Relaxed structures from a DFT study of the reaction GeH3* → GeH2* + H* (decomposition of an adsorbed fragment; the group's H moves to a surface Si atom that is three or more bonds from its site, and its Ge atom bonds to a surface Si atom that is two bonds from its site) at the two atoms of one dimer (Si-GeH3 and Si-H) on otherwise clean Si(001)-2×1

They can include metastable forms and reference structures, such as a clean host or a free molecule. Learned potentials proposed many of the starting structures, and made any amorphous part.

A slab (GeH36Si112), relaxed in r2SCAN+rVV10 with the first 64 atoms held:
149
Lattice="15.3748 0 0 0 15.3748 0 0 0 25" pbc="T T F"
H 1.922 0.789 6
H 5.766 0.789 6
H 9.609 0.789 6
H 13.453 0.789 6
H 1.922 3.055 6
H 5.766 3.055 6
H 9.609 3.055 6
H 13.453 3.055 6
H 1.922 4.633 6
H 5.766 4.633 6
H 9.609 4.633 6
H 13.453 4.633 6
H 1.922 6.899 6
H 5.766 6.899 6
H 9.609 6.899 6
H 13.453 6.899 6
H 1.922 8.476 6
H 5.766 8.476 6
H 9.609 8.476 6
H 13.453 8.476 6
H 1.922 10.742 6
H 5.766 10.742 6
H 9.609 10.742 6
H 13.453 10.742 6
H 1.922 12.32 6
H 5.766 12.32 6
H 9.609 12.32 6
H 13.453 12.32 6
H 1.922 14.586 6
H 5.766 14.586 6
H 9.609 14.586 6
H 13.453 14.586 6
Si 1.922 1.922 6.968
Si 5.766 1.922 6.968
Si 9.609 1.922 6.968
Si 13.453 1.922 6.968
Si 1.922 5.766 6.968
Si 5.766 5.766 6.968
Si 9.609 5.766 6.968
Si 13.453 5.766 6.968
Si 1.922 9.609 6.968
Si 5.766 9.609 6.968
Si 9.609 9.609 6.968
Si 13.453 9.609 6.968
Si 1.922 13.453 6.968
Si 5.766 13.453 6.968
Si 9.609 13.453 6.968
Si 13.453 13.453 6.968
Si 0 1.922 8.327
Si 3.844 1.922 8.327
Si 7.687 1.922 8.327
Si 11.531 1.922 8.327
Si 0 5.766 8.327
Si 3.844 5.766 8.327
Si 7.687 5.766 8.327
Si 11.531 5.766 8.327
Si 0 9.609 8.327
Si 3.844 9.609 8.327
Si 7.687 9.609 8.327
Si 11.531 9.609 8.327
Si 0 13.453 8.327
Si 3.844 13.453 8.327
Si 7.687 13.453 8.327
Si 11.531 13.453 8.327
Si 3.904 0.004 9.687
Si 7.656 0.004 9.688
Si 11.542 0.007 9.712
Si 15.332 0 9.699
Si 3.876 3.84 9.689
Si 7.665 3.835 9.685
Si 11.581 3.829 9.657
Si 15.333 3.844 9.68
Si 3.89 7.694 9.662
Si 7.663 7.69 9.662
Si 11.587 7.702 9.668
Si 15.331 7.69 9.684
Si 3.878 11.526 9.704
Si 7.655 11.53 9.693
Si 11.538 11.525 9.691
Si 15.315 11.528 9.684
Si 1.943 0.001 10.939
Si 9.645 3.797 10.922
Si 1.936 7.686 10.918
Si 9.626 7.713 10.902
Si 9.578 0.036 11.003
Si 1.906 3.844 10.958
Si 1.894 11.532 10.955
Si 9.592 11.507 10.996
Si 5.766 3.808 11.124
Si 13.449 3.832 11.115
Si 5.772 7.699 11.09
Si 13.455 7.691 11.147
Si 13.424 11.535 11.131
Si 5.786 0.017 11.153
Si 13.441 0.007 11.162
Si 5.777 11.542 11.157
Si 9.744 5.762 12.11
Si 1.926 1.919 12.282
Si 1.942 5.792 12.274
Si 1.908 9.583 12.265
Si 9.592 9.566 12.322
Si 1.918 13.457 12.282
Si 9.591 13.455 12.284
Si 9.57 1.955 12.369
Si 5.809 5.764 12.439
Si 13.424 5.746 12.514
Si 5.811 9.594 12.533
Si 13.387 9.622 12.546
Si 5.814 1.926 12.602
Si 13.419 1.939 12.561
Si 13.421 13.446 12.554
Si 5.783 13.471 12.563
Si 7.91 5.744 13.473
Si 11.412 5.689 13.75
Si 3.823 5.788 13.746
Si 3.775 9.586 13.742
Si 3.759 1.8 13.801
Si 0.089 2.024 13.79
Si 0.068 5.631 13.764
Si 11.373 9.638 13.839
Si 0.049 9.731 13.774
Si 0.082 13.357 13.796
Si 11.397 13.374 13.811
Si 3.75 13.588 13.81
Si 7.796 13.578 13.836
Si 7.804 1.967 13.949
Si 11.421 2.081 13.863
Si 7.773 9.479 13.895
Si 0.974 0.003 14.54
Si 2.865 3.811 14.534
Si 0.774 7.679 14.549
Si 2.843 11.576 14.528
Si 10.551 0.049 14.559
Si 8.672 11.537 14.579
Si 8.487 4.04 14.981
Si 8.442 7.448 14.994
Si 10.843 7.625 14.959
Si 3.124 7.682 14.959
Si 0.639 3.842 15.231
Si 0.622 11.532 15.23
Si 10.889 11.523 15.214
Si 3.199 0.01 15.272
Si 8.336 0.036 15.253
Si 10.898 3.933 15.252
H 11.366 7.582 16.358
H 3.484 7.69 16.404
H 6.104 5.773 16.507
Ge 7.645 5.729 16.572
H 8.047 5.778 18.055

A slab (GeH36Si112), relaxed in r2SCAN+rVV10 with the first 64 atoms held:
149
Lattice="15.3748 0 0 0 15.3748 0 0 0 25" pbc="T T F"
H 1.922 0.789 6
H 5.766 0.789 6
H 9.609 0.789 6
H 13.453 0.789 6
H 1.922 3.055 6
H 5.766 3.055 6
H 9.609 3.055 6
H 13.453 3.055 6
H 1.922 4.633 6
H 5.766 4.633 6
H 9.609 4.633 6
H 13.453 4.633 6
H 1.922 6.899 6
H 5.766 6.899 6
H 9.609 6.899 6
H 13.453 6.899 6
H 1.922 8.476 6
H 5.766 8.476 6
H 9.609 8.476 6
H 13.453 8.476 6
H 1.922 10.742 6
H 5.766 10.742 6
H 9.609 10.742 6
H 13.453 10.742 6
H 1.922 12.32 6
H 5.766 12.32 6
H 9.609 12.32 6
H 13.453 12.32 6
H 1.922 14.586 6
H 5.766 14.586 6
H 9.609 14.586 6
H 13.453 14.586 6
Si 1.922 1.922 6.968
Si 5.766 1.922 6.968
Si 9.609 1.922 6.968
Si 13.453 1.922 6.968
Si 1.922 5.766 6.968
Si 5.766 5.766 6.968
Si 9.609 5.766 6.968
Si 13.453 5.766 6.968
Si 1.922 9.609 6.968
Si 5.766 9.609 6.968
Si 9.609 9.609 6.968
Si 13.453 9.609 6.968
Si 1.922 13.453 6.968
Si 5.766 13.453 6.968
Si 9.609 13.453 6.968
Si 13.453 13.453 6.968
Si 0 1.922 8.327
Si 3.844 1.922 8.327
Si 7.687 1.922 8.327
Si 11.531 1.922 8.327
Si 0 5.766 8.327
Si 3.844 5.766 8.327
Si 7.687 5.766 8.327
Si 11.531 5.766 8.327
Si 0 9.609 8.327
Si 3.844 9.609 8.327
Si 7.687 9.609 8.327
Si 11.531 9.609 8.327
Si 0 13.453 8.327
Si 3.844 13.453 8.327
Si 7.687 13.453 8.327
Si 11.531 13.453 8.327
Si 3.896 0.003 9.683
Si 7.649 0.005 9.689
Si 11.546 0.007 9.709
Si 15.34 -0.001 9.693
Si 3.873 3.835 9.681
Si 7.655 3.837 9.683
Si 11.59 3.831 9.659
Si 15.347 3.843 9.678
Si 3.873 7.694 9.664
Si 7.651 7.689 9.666
Si 11.591 7.702 9.671
Si 15.339 7.691 9.682
Si 3.875 11.53 9.7
Si 7.652 11.531 9.699
Si 11.548 11.523 9.697
Si 15.325 11.529 9.687
Si 1.941 0 10.942
Si 9.642 3.808 10.908
Si 1.928 7.69 10.937
Si 9.622 7.723 10.898
Si 9.579 0.026 10.996
Si 1.918 3.848 10.959
Si 1.903 11.53 10.961
Si 9.596 11.508 10.996
Si 5.755 3.812 11.123
Si 13.461 3.841 11.114
Si 5.756 7.704 11.092
Si 13.463 7.701 11.146
Si 13.435 11.524 11.141
Si 5.774 0.009 11.151
Si 5.769 11.537 11.159
Si 13.447 15.369 11.152
Si 9.714 5.768 12.11
Si 1.924 1.918 12.274
Si 9.547 1.964 12.344
Si 1.913 5.78 12.27
Si 1.878 9.597 12.27
Si 9.588 9.568 12.33
Si 1.917 13.46 12.28
Si 9.587 13.455 12.295
Si 5.755 5.768 12.443
Si 13.462 1.932 12.536
Si 13.495 5.755 12.514
Si 5.769 9.593 12.545
Si 5.774 1.921 12.591
Si 13.426 9.618 12.572
Si 13.436 13.443 12.557
Si 5.759 13.467 12.567
Si 7.867 5.762 13.462
Si 11.453 5.778 13.696
Si 3.733 1.795 13.816
Si 0.105 2.021 13.801
Si 11.44 1.977 13.799
Si 0.124 5.696 13.788
Si 3.769 5.803 13.758
Si 3.728 9.571 13.755
Si 11.385 9.641 13.83
Si 0.093 9.672 13.799
Si 11.408 13.349 13.818
Si 0.091 13.352 13.807
Si 3.73 13.581 13.822
Si 7.779 13.564 13.833
Si 7.773 1.928 13.923
Si 7.75 9.485 13.886
Si 2.827 3.811 14.524
Si 2.813 11.568 14.531
Si 0.979 15.371 14.545
Si 8.666 11.53 14.581
Si 10.505 15.366 14.566
Si 10.737 3.914 14.907
Si 0.673 7.683 14.898
Si 8.351 4.028 14.967
Si 8.431 7.456 14.983
Si 10.829 7.648 14.97
Si 3.054 7.684 14.998
Si 0.616 3.855 15.221
Si 0.603 11.518 15.223
Si 10.883 11.508 15.221
Si 3.201 0.003 15.29
Si 8.296 0.022 15.263
H 11.356 7.571 16.365
H 3.615 7.69 16.379
H 6.114 5.783 16.583
Ge 7.653 5.754 16.586
H 8.127 5.751 18.047

A slab (GeH36Si112), relaxed in r2SCAN+rVV10 with the first 64 atoms held:
149
Lattice="15.3748 0 0 0 15.3748 0 0 0 25" pbc="T T F"
H 1.922 0.789 6
H 5.766 0.789 6
H 9.609 0.789 6
H 13.453 0.789 6
H 1.922 3.055 6
H 5.766 3.055 6
H 9.609 3.055 6
H 13.453 3.055 6
H 1.922 4.633 6
H 5.766 4.633 6
H 9.609 4.633 6
H 13.453 4.633 6
H 1.922 6.899 6
H 5.766 6.899 6
H 9.609 6.899 6
H 13.453 6.899 6
H 1.922 8.476 6
H 5.766 8.476 6
H 9.609 8.476 6
H 13.453 8.476 6
H 1.922 10.742 6
H 5.766 10.742 6
H 9.609 10.742 6
H 13.453 10.742 6
H 1.922 12.32 6
H 5.766 12.32 6
H 9.609 12.32 6
H 13.453 12.32 6
H 1.922 14.586 6
H 5.766 14.586 6
H 9.609 14.586 6
H 13.453 14.586 6
Si 1.922 1.922 6.968
Si 5.766 1.922 6.968
Si 9.609 1.922 6.968
Si 13.453 1.922 6.968
Si 1.922 5.766 6.968
Si 5.766 5.766 6.968
Si 9.609 5.766 6.968
Si 13.453 5.766 6.968
Si 1.922 9.609 6.968
Si 5.766 9.609 6.968
Si 9.609 9.609 6.968
Si 13.453 9.609 6.968
Si 1.922 13.453 6.968
Si 5.766 13.453 6.968
Si 9.609 13.453 6.968
Si 13.453 13.453 6.968
Si 0 1.922 8.327
Si 3.844 1.922 8.327
Si 7.687 1.922 8.327
Si 11.531 1.922 8.327
Si 0 5.766 8.327
Si 3.844 5.766 8.327
Si 7.687 5.766 8.327
Si 11.531 5.766 8.327
Si 0 9.609 8.327
Si 3.844 9.609 8.327
Si 7.687 9.609 8.327
Si 11.531 9.609 8.327
Si 0 13.453 8.327
Si 3.844 13.453 8.327
Si 7.687 13.453 8.327
Si 11.531 13.453 8.327
Si 3.904 0.001 9.683
Si 7.666 0.008 9.698
Si 11.547 0.009 9.718
Si 3.87 3.836 9.675
Si 7.641 3.839 9.678
Si 11.582 3.831 9.657
Si 15.338 3.84 9.668
Si 3.888 7.695 9.663
Si 7.656 7.689 9.668
Si 11.594 7.701 9.673
Si 15.355 7.691 9.683
Si 3.877 11.529 9.7
Si 7.65 11.531 9.707
Si 11.54 11.524 9.7
Si 15.314 11.53 9.681
Si 15.345 15.372 9.691
Si 1.909 3.842 10.937
Si 9.627 3.814 10.899
Si 1.948 7.692 10.939
Si 9.629 7.754 10.908
Si 1.894 11.531 10.94
Si 1.946 15.369 10.939
Si 9.595 0.021 11.034
Si 9.595 11.525 11.008
Si 5.743 3.817 11.126
Si 13.456 3.834 11.106
Si 5.763 7.713 11.099
Si 13.478 7.708 11.135
Si 13.431 11.523 11.139
Si 5.784 15.368 11.15
Si 5.762 11.528 11.172
Si 13.457 15.353 11.15
Si 9.684 5.777 12.091
Si 1.923 1.92 12.259
Si 1.942 5.766 12.259
Si 1.911 9.61 12.271
Si 9.576 9.589 12.342
Si 1.917 13.45 12.273
Si 9.582 13.452 12.347
Si 9.539 1.996 12.369
Si 5.725 5.776 12.447
Si 13.494 1.922 12.522
Si 13.516 5.756 12.49
Si 5.763 1.913 12.571
Si 5.774 9.587 12.572
Si 13.422 9.613 12.568
Si 13.436 13.433 12.567
Si 5.781 13.458 12.579
Si 7.839 5.773 13.458
Si 11.47 5.808 13.659
Si 3.729 1.804 13.8
Si 11.496 1.875 13.818
Si 0.123 2.03 13.803
Si 0.132 5.656 13.79
Si 3.757 5.876 13.796
Si 3.732 9.498 13.796
Si 0.089 9.72 13.804
Si 11.386 9.652 13.822
Si 0.097 13.332 13.807
Si 3.736 13.559 13.803
Si 7.74 1.901 13.92
Si 7.771 9.558 13.891
Si 11.424 13.285 13.85
Si 7.793 13.469 13.855
Si 2.866 3.844 14.524
Si 10.597 3.859 14.539
Si 0.992 7.696 14.527
Si 2.856 11.528 14.539
Si 0.982 15.361 14.536
Si 10.49 15.292 14.581
Si 8.274 4.014 14.96
Si 8.405 7.487 14.952
Si 10.801 7.651 14.955
Si 8.433 11.516 15.054
Si 10.853 11.472 15.249
Si 8.272 15.364 15.216
Si 0.642 3.848 15.261
Si 3.216 7.686 15.256
Si 0.631 11.525 15.266
Si 3.202 15.369 15.262
H 11.337 7.539 16.344
H 7.817 11.529 16.415
Ge 7.723 5.791 16.595
H 6.189 5.764 16.698
H 8.307 5.749 18.014

A slab (GeH36Si112), relaxed in r2SCAN+rVV10 with the first 64 atoms held:
149
Lattice="15.3748 0 0 0 15.3748 0 0 0 25" pbc="T T F"
H 1.922 0.789 6
H 5.766 0.789 6
H 9.609 0.789 6
H 13.453 0.789 6
H 1.922 3.055 6
H 5.766 3.055 6
H 9.609 3.055 6
H 13.453 3.055 6
H 1.922 4.633 6
H 5.766 4.633 6
H 9.609 4.633 6
H 13.453 4.633 6
H 1.922 6.899 6
H 5.766 6.899 6
H 9.609 6.899 6
H 13.453 6.899 6
H 1.922 8.476 6
H 5.766 8.476 6
H 9.609 8.476 6
H 13.453 8.476 6
H 1.922 10.742 6
H 5.766 10.742 6
H 9.609 10.742 6
H 13.453 10.742 6
H 1.922 12.32 6
H 5.766 12.32 6
H 9.609 12.32 6
H 13.453 12.32 6
H 1.922 14.586 6
H 5.766 14.586 6
H 9.609 14.586 6
H 13.453 14.586 6
Si 1.922 1.922 6.968
Si 5.766 1.922 6.968
Si 9.609 1.922 6.968
Si 13.453 1.922 6.968
Si 1.922 5.766 6.968
Si 5.766 5.766 6.968
Si 9.609 5.766 6.968
Si 13.453 5.766 6.968
Si 1.922 9.609 6.968
Si 5.766 9.609 6.968
Si 9.609 9.609 6.968
Si 13.453 9.609 6.968
Si 1.922 13.453 6.968
Si 5.766 13.453 6.968
Si 9.609 13.453 6.968
Si 13.453 13.453 6.968
Si 0 1.922 8.327
Si 3.844 1.922 8.327
Si 7.687 1.922 8.327
Si 11.531 1.922 8.327
Si 0 5.766 8.327
Si 3.844 5.766 8.327
Si 7.687 5.766 8.327
Si 11.531 5.766 8.327
Si 0 9.609 8.327
Si 3.844 9.609 8.327
Si 7.687 9.609 8.327
Si 11.531 9.609 8.327
Si 0 13.453 8.327
Si 3.844 13.453 8.327
Si 7.687 13.453 8.327
Si 11.531 13.453 8.327
Si 3.899 0.003 9.684
Si 7.657 0.003 9.693
Si 11.543 0.007 9.715
Si 15.341 0.001 9.691
Si 3.873 3.836 9.68
Si 7.651 3.839 9.686
Si 11.585 3.832 9.66
Si 15.334 3.842 9.673
Si 3.889 7.694 9.663
Si 7.661 7.692 9.672
Si 11.593 7.702 9.674
Si 15.355 7.69 9.685
Si 3.875 11.529 9.697
Si 7.642 11.528 9.699
Si 11.539 11.522 9.695
Si 15.316 11.53 9.678
Si 1.941 0 10.94
Si 1.908 3.844 10.939
Si 9.638 3.808 10.911
Si 1.949 7.689 10.939
Si 9.633 7.729 10.917
Si 1.894 11.532 10.938
Si 9.582 0.019 11.017
Si 9.587 11.504 10.991
Si 5.779 0.007 11.15
Si 13.452 0.003 11.148
Si 5.75 3.82 11.13
Si 13.455 3.841 11.118
Si 5.766 7.706 11.099
Si 13.476 7.694 11.137
Si 13.43 11.525 11.132
Si 5.759 11.529 11.168
Si 9.715 5.765 12.115
Si 1.92 1.923 12.266
Si 1.946 5.766 12.265
Si 1.912 9.611 12.266
Si 9.561 9.58 12.339
Si 9.56 13.436 12.301
Si 1.915 13.453 12.267
Si 9.548 1.968 12.354
Si 13.462 1.936 12.545
Si 5.745 5.775 12.457
Si 13.494 5.758 12.518
Si 13.456 13.445 12.541
Si 5.777 1.921 12.584
Si 5.762 9.585 12.564
Si 13.443 9.611 12.553
Si 5.766 13.465 12.564
Si 7.864 5.768 13.463
Si 11.45 5.771 13.704
Si 3.733 1.81 13.799
Si 0.11 2.04 13.804
Si 11.438 1.986 13.811
Si 0.128 5.656 13.791
Si 3.767 5.875 13.797
Si 3.727 9.498 13.797
Si 11.405 9.589 13.799
Si 0.098 9.718 13.804
Si 0.101 13.342 13.803
Si 11.424 13.403 13.785
Si 7.784 13.497 13.832
Si 3.73 13.564 13.802
Si 7.767 1.941 13.927
Si 7.753 9.53 13.889
Si 0.978 0.001 14.533
Si 2.871 3.848 14.529
Si 0.995 7.69 14.529
Si 2.852 11.531 14.535
Si 10.478 0.01 14.568
Si 10.729 3.915 14.921
Si 8.344 4.039 14.973
Si 8.395 7.479 14.977
Si 10.797 7.634 14.973
Si 8.336 11.525 15.026
Si 10.735 11.506 14.97
Si 8.273 0.003 15.215
Si 3.199 0.001 15.26
Si 0.648 3.853 15.262
Si 3.22 7.685 15.257
Si 0.628 11.53 15.263
H 11.342 7.585 16.362
H 7.852 11.546 16.436
H 6.117 5.791 16.633
Ge 7.654 5.77 16.59
H 8.178 5.77 18.034

A slab (GeH36Si112), relaxed in r2SCAN+rVV10 with the first 64 atoms held:
149
Lattice="15.3748 0 0 0 15.3748 0 0 0 25" pbc="T T F"
H 1.922 0.789 6
H 5.766 0.789 6
H 9.609 0.789 6
H 13.453 0.789 6
H 1.922 3.055 6
H 5.766 3.055 6
H 9.609 3.055 6
H 13.453 3.055 6
H 1.922 4.633 6
H 5.766 4.633 6
H 9.609 4.633 6
H 13.453 4.633 6
H 1.922 6.899 6
H 5.766 6.899 6
H 9.609 6.899 6
H 13.453 6.899 6
H 1.922 8.476 6
H 5.766 8.476 6
H 9.609 8.476 6
H 13.453 8.476 6
H 1.922 10.742 6
H 5.766 10.742 6
H 9.609 10.742 6
H 13.453 10.742 6
H 1.922 12.32 6
H 5.766 12.32 6
H 9.609 12.32 6
H 13.453 12.32 6
H 1.922 14.586 6
H 5.766 14.586 6
H 9.609 14.586 6
H 13.453 14.586 6
Si 1.922 1.922 6.968
Si 5.766 1.922 6.968
Si 9.609 1.922 6.968
Si 13.453 1.922 6.968
Si 1.922 5.766 6.968
Si 5.766 5.766 6.968
Si 9.609 5.766 6.968
Si 13.453 5.766 6.968
Si 1.922 9.609 6.968
Si 5.766 9.609 6.968
Si 9.609 9.609 6.968
Si 13.453 9.609 6.968
Si 1.922 13.453 6.968
Si 5.766 13.453 6.968
Si 9.609 13.453 6.968
Si 13.453 13.453 6.968
Si 0 1.922 8.327
Si 3.844 1.922 8.327
Si 7.687 1.922 8.327
Si 11.531 1.922 8.327
Si 0 5.766 8.327
Si 3.844 5.766 8.327
Si 7.687 5.766 8.327
Si 11.531 5.766 8.327
Si 0 9.609 8.327
Si 3.844 9.609 8.327
Si 7.687 9.609 8.327
Si 11.531 9.609 8.327
Si 0 13.453 8.327
Si 3.844 13.453 8.327
Si 7.687 13.453 8.327
Si 11.531 13.453 8.327
Si 3.902 0.001 9.69
Si 7.67 0.004 9.698
Si 11.562 0.009 9.707
Si 15.347 0 9.692
Si 3.859 3.839 9.679
Si 7.647 3.839 9.677
Si 11.577 3.828 9.662
Si 15.337 3.841 9.687
Si 3.885 7.696 9.669
Si 7.662 7.692 9.667
Si 11.6 7.699 9.663
Si 15.352 7.69 9.675
Si 3.867 11.526 9.698
Si 7.637 11.529 9.691
Si 11.527 11.525 9.698
Si 15.321 11.53 9.69
Si 9.624 3.81 10.912
Si 1.934 7.687 10.939
Si 9.641 7.727 10.895
Si 1.944 15.372 10.949
Si 9.61 0.026 11.01
Si 1.909 3.842 10.973
Si 1.898 11.533 10.968
Si 9.569 11.504 10.996
Si 5.746 3.817 11.106
Si 13.444 3.822 11.123
Si 5.77 7.712 11.101
Si 13.477 7.69 11.125
Si 13.417 11.539 11.131
Si 5.793 0 11.154
Si 13.463 0 11.152
Si 5.756 11.531 11.152
Si 9.721 5.772 12.103
Si 1.924 1.913 12.284
Si 1.932 5.786 12.281
Si 1.902 9.59 12.275
Si 9.547 9.565 12.326
Si 9.583 13.449 12.296
Si 1.918 13.459 12.287
Si 9.591 1.972 12.358
Si 5.769 5.765 12.431
Si 13.476 5.753 12.495
Si 13.434 9.613 12.524
Si 5.76 1.928 12.566
Si 13.439 1.921 12.563
Si 5.806 9.604 12.559
Si 13.438 13.449 12.552
Si 5.762 13.452 12.566
Si 7.874 5.78 13.456
Si 11.452 5.758 13.692
Si 3.758 9.593 13.749
Si 3.738 1.795 13.811
Si 11.421 1.891 13.842
Si 0.1 2.012 13.796
Si 0.095 5.648 13.773
Si 3.796 5.786 13.751
Si 11.415 9.545 13.786
Si 0.072 9.715 13.781
Si 7.778 13.342 13.835
Si 0.09 13.361 13.802
Si 11.41 13.536 13.811
Si 3.736 13.578 13.818
Si 7.746 2.041 13.896
Si 7.785 9.589 13.916
Si 2.859 3.809 14.531
Si 2.823 11.573 14.526
Si 0.987 15.372 14.535
Si 0.753 7.681 14.631
Si 10.486 11.532 14.559
Si 8.656 15.372 14.586
Si 10.805 3.884 14.898
Si 8.432 4.074 14.972
Si 8.375 7.497 14.967
Si 10.775 7.61 14.973
Si 3.101 7.687 14.963
Si 10.88 0.01 15.187
Si 0.639 3.837 15.224
Si 0.607 11.531 15.232
Si 3.207 0.001 15.286
Si 8.28 11.5 15.265
H 11.329 7.585 16.358
H 3.523 7.688 16.391
H 6.125 5.743 16.585
Ge 7.665 5.771 16.583
H 8.143 5.772 18.043

A slab (GeH36Si112), relaxed in r2SCAN+rVV10 with the first 64 atoms held:
149
Lattice="15.3748 0 0 0 15.3748 0 0 0 25" pbc="T T F"
H 1.922 0.789 6
H 5.766 0.789 6
H 9.609 0.789 6
H 13.453 0.789 6
H 1.922 3.055 6
H 5.766 3.055 6
H 9.609 3.055 6
H 13.453 3.055 6
H 1.922 4.633 6
H 5.766 4.633 6
H 9.609 4.633 6
H 13.453 4.633 6
H 1.922 6.899 6
H 5.766 6.899 6
H 9.609 6.899 6
H 13.453 6.899 6
H 1.922 8.476 6
H 5.766 8.476 6
H 9.609 8.476 6
H 13.453 8.476 6
H 1.922 10.742 6
H 5.766 10.742 6
H 9.609 10.742 6
H 13.453 10.742 6
H 1.922 12.32 6
H 5.766 12.32 6
H 9.609 12.32 6
H 13.453 12.32 6
H 1.922 14.586 6
H 5.766 14.586 6
H 9.609 14.586 6
H 13.453 14.586 6
Si 1.922 1.922 6.968
Si 5.766 1.922 6.968
Si 9.609 1.922 6.968
Si 13.453 1.922 6.968
Si 1.922 5.766 6.968
Si 5.766 5.766 6.968
Si 9.609 5.766 6.968
Si 13.453 5.766 6.968
Si 1.922 9.609 6.968
Si 5.766 9.609 6.968
Si 9.609 9.609 6.968
Si 13.453 9.609 6.968
Si 1.922 13.453 6.968
Si 5.766 13.453 6.968
Si 9.609 13.453 6.968
Si 13.453 13.453 6.968
Si 0 1.922 8.327
Si 3.844 1.922 8.327
Si 7.687 1.922 8.327
Si 11.531 1.922 8.327
Si 0 5.766 8.327
Si 3.844 5.766 8.327
Si 7.687 5.766 8.327
Si 11.531 5.766 8.327
Si 0 9.609 8.327
Si 3.844 9.609 8.327
Si 7.687 9.609 8.327
Si 11.531 9.609 8.327
Si 0 13.453 8.327
Si 3.844 13.453 8.327
Si 7.687 13.453 8.327
Si 11.531 13.453 8.327
Si 3.906 0.001 9.687
Si 7.668 0.003 9.696
Si 11.564 0.008 9.705
Si 15.347 0.001 9.691
Si 3.859 3.836 9.677
Si 7.644 3.839 9.676
Si 11.578 3.829 9.665
Si 15.333 3.841 9.685
Si 3.885 7.696 9.67
Si 7.661 7.692 9.672
Si 11.602 7.699 9.665
Si 15.351 7.689 9.677
Si 3.867 11.53 9.696
Si 7.634 11.529 9.692
Si 11.531 11.524 9.701
Si 15.318 11.531 9.689
Si 9.619 3.81 10.907
Si 1.936 7.688 10.936
Si 9.643 7.723 10.898
Si 1.948 15.373 10.941
Si 9.61 0.024 11.001
Si 1.909 3.847 10.96
Si 1.899 11.528 10.96
Si 9.568 11.504 10.994
Si 5.742 3.821 11.108
Si 13.446 3.832 11.131
Si 5.767 7.714 11.107
Si 13.477 7.691 11.131
Si 13.421 11.532 11.14
Si 5.792 0.001 11.156
Si 13.461 0.004 11.152
Si 5.752 11.529 11.155
Si 9.715 5.769 12.11
Si 1.919 1.915 12.274
Si 9.592 1.966 12.345
Si 1.912 5.78 12.272
Si 1.881 9.596 12.269
Si 9.545 9.566 12.329
Si 9.587 13.449 12.294
Si 1.917 13.458 12.277
Si 5.755 5.767 12.443
Si 13.493 5.759 12.515
Si 13.453 9.61 12.542
Si 5.757 1.93 12.568
Si 13.433 1.924 12.566
Si 5.787 9.604 12.568
Si 5.758 13.453 12.568
Si 13.437 13.451 12.555
Si 7.867 5.779 13.46
Si 11.451 5.765 13.696
Si 3.729 1.799 13.814
Si 11.404 1.879 13.84
Si 0.096 2.017 13.801
Si 0.122 5.703 13.788
Si 3.768 5.806 13.759
Si 11.419 9.546 13.787
Si 3.73 9.574 13.755
Si 0.099 9.669 13.8
Si 7.78 13.348 13.834
Si 0.092 13.358 13.804
Si 11.409 13.544 13.819
Si 3.729 13.573 13.822
Si 7.748 2.04 13.895
Si 7.777 9.594 13.915
Si 0.988 0 14.543
Si 2.825 3.816 14.525
Si 2.801 11.565 14.534
Si 8.676 0.001 14.585
Si 10.489 11.533 14.561
Si 10.803 3.883 14.908
Si 0.672 7.684 14.91
Si 8.422 4.076 14.979
Si 8.37 7.501 14.968
Si 10.769 7.616 14.975
Si 3.056 7.688 15
Si 10.894 0.01 15.221
Si 0.613 3.855 15.211
Si 0.589 11.521 15.222
Si 3.212 0.001 15.286
Si 8.283 11.506 15.258
H 11.324 7.592 16.359
H 3.621 7.691 16.379
H 6.12 5.75 16.591
Ge 7.658 5.778 16.587
H 8.14 5.777 18.045
